Relaxed structures from a DFT study of these cases:
- HfCl4 adsorbed on a full inhibitor layer of butanethiol (bound by BuSH → C4H9S* + ½ H2; 5.6 per nm²) on bare TiN(100)
- the reaction HfCl4 → HfCl3* + Cl* at a full inhibitor layer of butanethiol (bound by BuSH → C4H9S* + ½ H2; 5.6 per nm²) on bare TiN(100)
- the reaction [C4H9S]* + HfCl4 → Cl* + [C4H9S]HfCl3 at a full inhibitor layer of butanethiol (bound by BuSH → C4H9S* + ½ H2; 5.6 per nm²) on bare TiN(100)
- HfCl4 adsorbed on a full inhibitor layer of butanethiol (bound by BuSH → C4H9S* + ½ H2; 5.6 per nm²), less one molecule per cell, on bare TiN(100)
- the reaction [C4H9S]* + HfCl4 → Cl* + [C4H9S]HfCl3 at a full inhibitor layer of butanethiol (bound by BuSH → C4H9S* + ½ H2; 5.6 per nm²), less one molecule per cell, on bare TiN(100)

They can include metastable forms and reference structures, such as a clean host or a free molecule. Learned potentials proposed many of the starting structures, and made any amorphous part.

A slab (C36Cl4H81HfN80S9Ti80), relaxed in r2SCAN+rVV10 with the first 80 atoms held:
291
Lattice="13.3585 0 0 0 13.3585 0 0 0 32.5" pbc="T T F"
N 0 0 6
N 6.679 0 6
Ti 4.676 0.668 6
Ti 11.355 0.668 6
N 2.672 1.336 6
N 9.351 1.336 6
Ti 0.668 2.004 6
Ti 7.347 2.004 6
N 5.343 2.672 6
N 12.023 2.672 6
Ti 3.34 3.34 6
Ti 10.019 3.34 6
N 1.336 4.008 6
N 8.015 4.008 6
Ti 6.011 4.676 6
Ti 12.691 4.676 6
N 4.008 5.343 6
N 10.687 5.343 6
Ti 2.004 6.011 6
Ti 8.683 6.011 6
N 0 6.679 6
N 6.679 6.679 6
Ti 4.676 7.347 6
Ti 11.355 7.347 6
N 2.672 8.015 6
N 9.351 8.015 6
Ti 0.668 8.683 6
Ti 7.347 8.683 6
N 5.343 9.351 6
N 12.023 9.351 6
Ti 3.34 10.019 6
Ti 10.019 10.019 6
N 1.336 10.687 6
N 8.015 10.687 6
Ti 6.011 11.355 6
Ti 12.691 11.355 6
N 4.008 12.023 6
N 10.687 12.023 6
Ti 2.004 12.691 6
Ti 8.683 12.691 6
Ti 0 0 8.112
Ti 6.679 0 8.112
N 4.676 0.668 8.112
N 11.355 0.668 8.112
Ti 2.672 1.336 8.112
Ti 9.351 1.336 8.112
N 0.668 2.004 8.112
N 7.347 2.004 8.112
Ti 5.343 2.672 8.112
Ti 12.023 2.672 8.112
N 3.34 3.34 8.112
N 10.019 3.34 8.112
Ti 1.336 4.008 8.112
Ti 8.015 4.008 8.112
N 6.011 4.676 8.112
N 12.691 4.676 8.112
Ti 4.008 5.343 8.112
Ti 10.687 5.343 8.112
N 2.004 6.011 8.112
N 8.683 6.011 8.112
Ti 0 6.679 8.112
Ti 6.679 6.679 8.112
N 4.676 7.347 8.112
N 11.355 7.347 8.112
Ti 2.672 8.015 8.112
Ti 9.351 8.015 8.112
N 0.668 8.683 8.112
N 7.347 8.683 8.112
Ti 5.343 9.351 8.112
Ti 12.023 9.351 8.112
N 3.34 10.019 8.112
N 10.019 10.019 8.112
Ti 1.336 10.687 8.112
Ti 8.015 10.687 8.112
N 6.011 11.355 8.112
N 12.691 11.355 8.112
Ti 4.008 12.023 8.112
Ti 10.687 12.023 8.112
N 2.004 12.691 8.112
N 8.683 12.691 8.112
Ti 4.684 0.654 10.216
Ti 11.368 0.667 10.228
N 2.669 1.337 10.237
Ti 0.643 2.006 10.232
Ti 7.363 2.021 10.23
Ti 3.347 3.355 10.24
N 1.335 4.003 10.236
Ti 5.998 4.668 10.242
Ti 12.688 4.659 10.227
Ti 2 6.01 10.23
Ti 8.693 6.019 10.225
Ti 4.679 7.344 10.229
Ti 11.341 7.372 10.218
Ti 0.665 8.705 10.221
Ti 7.331 8.676 10.238
Ti 3.32 10.005 10.24
Ti 10.044 10.028 10.227
Ti 12.677 11.349 10.231
Ti 6.018 11.355 10.216
Ti 2.005 12.67 10.2
Ti 8.668 12.688 10.237
N 6.68 0.01 10.262
N 9.359 1.33 10.276
N 5.344 2.666 10.27
N 12.016 2.67 10.252
Ti 10.027 3.336 10.268
N 8.019 4.018 10.277
N 4 5.348 10.274
N 10.692 5.348 10.257
N 6.68 6.668 10.271
N 13.353 6.684 10.252
N 2.667 8.008 10.269
N 9.341 8.03 10.264
N 5.331 9.355 10.272
N 12.027 9.355 10.258
N 1.326 10.69 10.282
N 8.02 10.676 10.268
N 4.011 12.007 10.258
N 10.68 12.032 10.265
N 0.004 13.352 10.268
Ti 2.676 1.332 12.221
N 6.065 11.383 12.244
N 2.066 12.702 12.202
N 4.611 0.624 12.263
N 11.408 0.673 12.275
N 0.672 1.984 12.348
N 7.417 2.039 12.264
Ti 1.326 3.998 12.292
N 5.937 4.64 12.291
N 12.7 4.675 12.301
Ti 10.722 5.36 12.316
N 1.945 5.994 12.281
N 8.746 6.061 12.252
Ti 13.344 6.688 12.259
N 4.716 7.366 12.266
N 11.337 7.375 12.282
N 7.263 8.643 12.279
N 0.698 8.682 12.279
N 3.263 9.986 12.303
N 10.079 10.053 12.264
N 12.642 11.35 12.29
N 8.602 12.66 12.278
Ti 0.02 0.003 12.386
Ti 6.655 0.035 12.365
Ti 9.367 1.295 12.362
Ti 5.343 2.668 12.373
Ti 12.006 2.675 12.352
N 3.345 3.33 12.389
N 10.011 3.349 12.407
Ti 8.037 4.029 12.386
Ti 3.973 5.366 12.375
Ti 6.693 6.652 12.375
Ti 2.671 7.995 12.388
Ti 9.347 8.048 12.371
Ti 5.321 9.367 12.379
Ti 1.311 10.729 12.408
Ti 8.011 10.671 12.362
Ti 4.025 11.989 12.366
Ti 10.68 12.033 12.388
Ti 12.051 9.343 12.479
S 6.181 1.487 14.487
S 7.605 5.425 14.5
S 8.868 9.387 14.476
S 4.934 10.865 14.507
S 1.048 12.435 14.508
S 3.617 6.945 14.591
S 10.157 13.205 14.568
S 12.922 8.933 14.715
Cl 1.436 3.855 14.829
Cl 11.491 5.828 14.84
H 3.912 0.814 15.029
S 11.766 2.513 15.005
H 7.912 12.413 15.038
H 6.718 8.477 15.131
H 5.418 4.653 15.171
H 9.418 2.219 15.338
H 9.836 3.938 15.323
H 2.758 10.115 15.262
H 12.314 11.816 15.506
C 4.848 0.926 15.59
C 7.67 8.667 15.641
C 8.834 12.527 15.622
C 10.133 2.959 15.7
C 6.385 4.761 15.673
H 1.503 6.493 15.685
C 3.728 10.285 15.74
H 6.726 3.761 15.943
H 8.081 7.7 15.935
H 9.155 11.528 15.916
C 13.316 12.006 15.893
H 5.129 13.287 15.926
C 2.553 6.481 16.01
H 11.007 8.273 15.982
H 11.191 10.019 15.992
C 11.736 9.078 16.098
H 4.098 9.316 16.075
Hf 12.874 4.276 16.253
H 2.825 5.456 16.266
H 0.354 11.064 16.272
H 4.242 2.815 16.437
H 8.26 1.03 16.539
H 7.008 10.501 16.528
H 12.821 0.614 16.601
H 5.775 6.586 16.613
H 3.112 12.171 16.564
C 8.603 0.039 16.849
C 4.685 1.871 16.772
C 6.274 5.656 16.898
C 7.473 9.567 16.852
C 3.61 11.26 16.906
C 13.274 13.057 16.989
H 2.2 8.313 17.059
H 5.68 2.116 17.16
C 10.213 2.942 17.219
H 7.278 5.931 17.233
C 2.713 7.366 17.233
H 4.617 11.55 17.227
H 8.455 9.82 17.269
H 6.641 12.656 17.332
H 0.934 13.319 17.296
H 9.56 0.166 17.364
H 3.773 7.598 17.385
H 2.844 1.063 17.527
H 8.982 4.66 17.499
H 12.959 8.054 17.539
H 5.653 8.644 17.518
C 12.395 8.985 17.462
H 10.325 1.917 17.573
H 8.111 3.138 17.561
H 11.118 3.447 17.601
H 13.113 9.797 17.596
H 4.511 4.758 17.744
H 1.873 10.342 17.784
C 7.601 12.814 17.836
C 3.856 1.263 17.895
Cl 0.652 3.045 17.916
C 9.034 3.635 17.88
C 6.628 8.911 17.938
H 11.482 12.256 17.859
Cl 12.031 5.717 17.984
C 5.536 4.988 18.051
C 2.871 10.667 18.1
H 4.289 0.294 18.156
H 7.099 7.969 18.232
H 7.946 11.829 18.154
C 12.484 12.553 18.194
H 6.006 4.023 18.264
H 1.132 6.372 18.303
H 10.618 8.253 18.421
H 3.394 9.763 18.421
C 2.162 6.69 18.485
H 10.802 9.998 18.489
C 11.351 9.053 18.573
H 12.955 11.642 18.578
H 2.727 5.772 18.677
H 7.068 1.336 18.793
H 3.346 3.104 18.931
H 5.917 10.71 18.933
H 11.891 1.129 18.993
H 2.189 12.516 19.023
C 7.407 0.332 19.064
C 3.788 2.129 19.144
H 5.045 6.792 19.157
C 6.426 9.775 19.175
C 12.377 0.209 19.324
C 5.52 5.823 19.323
C 2.739 11.611 19.287
C 9.138 3.643 19.398
H 8.344 0.438 19.616
H 4.785 2.294 19.561
H 1.577 8.475 19.567
H 7.381 10.027 19.642
H 0.007 0.49 19.693
H 10.017 4.205 19.719
H 6.536 6.014 19.679
C 2.188 7.582 19.718
H 3.72 11.917 19.66
H 6.667 13.265 19.745
H 9.226 2.629 19.792
H 3.178 1.654 19.915
H 8.258 4.102 19.852
H 5.822 9.252 19.921
H 3.204 7.913 19.954
C 11.964 8.931 19.96
H 4.974 5.317 20.121
H 12.477 7.974 20.073
H 12.697 9.724 20.137
H 2.21 11.126 20.11
H 11.807 13.164 20.164
H 1.799 7.055 20.59
H 11.206 9 20.743

A slab (C32ClH72N80S8Ti80), relaxed in r2SCAN+rVV10 with the first 80 atoms held:
273
Lattice="13.3585 0 0 0 13.3585 0 0 0 32.5" pbc="T T F"
N 0 0 6
N 6.679 0 6
Ti 4.676 0.668 6
Ti 11.355 0.668 6
N 2.672 1.336 6
N 9.351 1.336 6
Ti 0.668 2.004 6
Ti 7.347 2.004 6
N 5.343 2.672 6
N 12.023 2.672 6
Ti 3.34 3.34 6
Ti 10.019 3.34 6
N 1.336 4.008 6
N 8.015 4.008 6
Ti 6.011 4.676 6
Ti 12.691 4.676 6
N 4.008 5.343 6
N 10.687 5.343 6
Ti 2.004 6.011 6
Ti 8.683 6.011 6
N 0 6.679 6
N 6.679 6.679 6
Ti 4.676 7.347 6
Ti 11.355 7.347 6
N 2.672 8.015 6
N 9.351 8.015 6
Ti 0.668 8.683 6
Ti 7.347 8.683 6
N 5.343 9.351 6
N 12.023 9.351 6
Ti 3.34 10.019 6
Ti 10.019 10.019 6
N 1.336 10.687 6
N 8.015 10.687 6
Ti 6.011 11.355 6
Ti 12.691 11.355 6
N 4.008 12.023 6
N 10.687 12.023 6
Ti 2.004 12.691 6
Ti 8.683 12.691 6
Ti 0 0 8.112
Ti 6.679 0 8.112
N 4.676 0.668 8.112
N 11.355 0.668 8.112
Ti 2.672 1.336 8.112
Ti 9.351 1.336 8.112
N 0.668 2.004 8.112
N 7.347 2.004 8.112
Ti 5.343 2.672 8.112
Ti 12.023 2.672 8.112
N 3.34 3.34 8.112
N 10.019 3.34 8.112
Ti 1.336 4.008 8.112
Ti 8.015 4.008 8.112
N 6.011 4.676 8.112
N 12.691 4.676 8.112
Ti 4.008 5.343 8.112
Ti 10.687 5.343 8.112
N 2.004 6.011 8.112
N 8.683 6.011 8.112
Ti 0 6.679 8.112
Ti 6.679 6.679 8.112
N 4.676 7.347 8.112
N 11.355 7.347 8.112
Ti 2.672 8.015 8.112
Ti 9.351 8.015 8.112
N 0.668 8.683 8.112
N 7.347 8.683 8.112
Ti 5.343 9.351 8.112
Ti 12.023 9.351 8.112
N 3.34 10.019 8.112
N 10.019 10.019 8.112
Ti 1.336 10.687 8.112
Ti 8.015 10.687 8.112
N 6.011 11.355 8.112
N 12.691 11.355 8.112
Ti 4.008 12.023 8.112
Ti 10.687 12.023 8.112
N 2.004 12.691 8.112
N 8.683 12.691 8.112
Ti 4.682 0.656 10.214
Ti 11.363 0.659 10.211
N 2.674 1.336 10.234
Ti 0.663 1.986 10.225
Ti 7.356 2.02 10.241
N 12.022 2.677 10.242
Ti 10.007 3.348 10.235
Ti 3.363 3.352 10.234
N 1.332 4.006 10.24
Ti 6.003 4.67 10.24
Ti 12.67 4.704 10.213
Ti 1.991 6.022 10.223
Ti 8.701 6.014 10.236
Ti 4.685 7.34 10.232
Ti 11.332 7.343 10.237
Ti 0.669 8.692 10.224
Ti 7.331 8.674 10.238
Ti 3.329 10.001 10.232
Ti 10.034 10.031 10.226
Ti 6.026 11.358 10.221
Ti 12.682 11.358 10.235
Ti 2.013 12.671 10.206
Ti 8.67 12.692 10.235
N 6.681 0.012 10.269
N 9.356 1.335 10.274
N 5.347 2.665 10.267
N 8.01 4.018 10.28
N 3.998 5.348 10.269
N 10.684 5.342 10.268
N 6.683 6.668 10.277
N 13.346 6.694 10.27
N 2.674 8.006 10.268
N 9.342 8.029 10.274
N 12.025 9.346 10.267
N 5.337 9.355 10.268
N 1.33 10.688 10.267
N 8.02 10.679 10.268
N 4.015 12.005 10.258
N 10.681 12.033 10.266
N 0.01 13.349 10.264
N 4.614 0.621 12.241
N 11.432 0.696 12.234
Ti 2.671 1.339 12.221
Ti 12.04 2.677 12.238
Ti 1.328 4.004 12.224
N 2.068 12.707 12.236
N 7.413 2.037 12.305
N 10.013 3.32 12.33
N 5.928 4.637 12.286
N 12.715 4.679 12.301
N 1.921 5.987 12.271
N 8.739 6.049 12.263
N 11.292 7.332 12.293
N 4.726 7.375 12.273
N 7.274 8.649 12.293
N 0.726 8.704 12.25
N 3.273 9.984 12.291
N 10.081 10.061 12.25
N 12.629 11.331 12.299
N 6.069 11.387 12.255
N 8.619 12.669 12.296
Ti 6.662 0.042 12.368
Ti 9.371 1.327 12.38
N 0.673 2.002 12.392
Ti 5.339 2.662 12.38
N 3.328 3.337 12.422
Ti 8.017 4.031 12.392
Ti 3.982 5.345 12.383
Ti 6.678 6.659 12.394
Ti 13.326 6.71 12.358
Ti 2.677 7.981 12.368
Ti 9.342 8.048 12.379
Ti 5.331 9.371 12.379
Ti 12.049 9.351 12.393
Ti 1.333 10.716 12.38
Ti 8.018 10.685 12.372
Ti 4.03 11.985 12.357
Ti 10.681 12.063 12.375
Ti 0.029 13.339 12.369
Ti 10.706 5.329 12.473
S 10.283 0.168 14.502
S 6.012 1.479 14.531
S 7.55 5.448 14.514
S 3.579 6.704 14.52
S 12.922 8.303 14.539
S 8.901 9.53 14.487
S 4.928 10.79 14.514
S 0.925 12.156 14.515
H 3.905 0.326 14.71
Cl 10.98 4.927 14.756
H 8.103 12.675 15.06
H 3.339 2.707 15.226
H 5.374 4.642 15.205
H 1.415 5.859 15.242
H 10.753 7.519 15.186
H 6.768 8.655 15.212
H 2.748 9.963 15.162
H 12.096 11.378 15.179
C 4.524 0.914 15.402
C 9 12.93 15.636
C 6.344 4.775 15.696
C 2.397 5.985 15.713
C 11.563 8.026 15.713
C 7.732 8.844 15.698
C 3.703 10.117 15.678
C 13.052 11.521 15.694
C 3.702 2.036 16.019
H 6.707 3.784 15.979
H 2.778 4.994 15.976
H 8.14 7.876 16.003
H 11.197 9.018 15.993
H 4.067 9.132 15.981
H 0.045 10.534 16.005
H 9.367 12.001 16.078
H 4.854 0.214 16.174
H 1.934 0.823 16.157
H 8.322 1.52 16.209
H 12.498 0.051 16.564
H 1.226 3.21 16.629
H 12.416 6.292 16.633
H 5.821 6.647 16.607
H 7.147 10.72 16.565
H 3.056 11.963 16.562
C 8.666 0.604 16.7
H 4.335 2.649 16.669
H 1.711 7.761 16.7
C 2.522 1.476 16.81
C 6.223 5.676 16.915
C 11.953 7.232 16.943
C 7.568 9.766 16.897
C 3.529 11.03 16.883
C 12.892 12.442 16.893
C 2.298 6.871 16.952
H 6.776 13.01 17.05
H 9.997 6.399 17.179
H 3.303 7.226 17.21
H 9.568 0.864 17.265
H 7.224 5.862 17.323
H 8.556 9.986 17.322
H 4.517 11.294 17.28
H 0.517 12.632 17.336
C 1.629 2.552 17.405
H 12.697 7.786 17.526
H 5.689 8.95 17.549
H 10.99 11.644 17.513
C 7.58 0.099 17.646
H 2.911 0.836 17.612
H 4.34 4.89 17.588
H 1.712 10.122 17.596
C 10.727 6.93 17.8
H 6.58 1.994 17.901
H 0.78 2.117 17.937
H 0.736 5.731 17.913
C 5.338 5.072 18
C 6.679 9.155 17.974
C 2.703 10.383 17.988
C 11.975 11.84 17.953
H 2.183 3.173 18.112
H 10.255 7.874 18.103
C 1.705 6.168 18.168
H 5.734 4.092 18.287
H 7.088 8.183 18.269
H 3.171 9.437 18.279
H 12.372 10.864 18.26
H 7.983 12.649 18.266
H 2.352 5.331 18.445
C 7.012 1.205 18.523
H 11.501 5.138 18.736
H 11.414 0.357 18.884
H 6.122 11.018 18.94
C 11.062 6.096 19.028
H 4.832 6.943 18.974
H 2.069 12.22 18.958
H 7.79 1.662 19.141
H 0.913 7.952 19.127
H 6.228 0.834 19.188
C 5.232 5.96 19.232
C 6.536 10.042 19.203
C 2.558 11.276 19.213
C 11.826 12.744 19.169
C 1.556 7.1 19.364
H 10.173 5.883 19.625
H 3.537 11.517 19.637
H 12.795 12.923 19.641
H 6.214 6.118 19.685
H 11.782 6.609 19.671
H 2.526 7.499 19.674
H 7.507 10.216 19.674
H 5.88 9.589 19.949
H 11.165 12.306 19.919
H 4.58 5.521 19.99
H 1.965 10.793 19.993
H 1.122 6.581 20.221
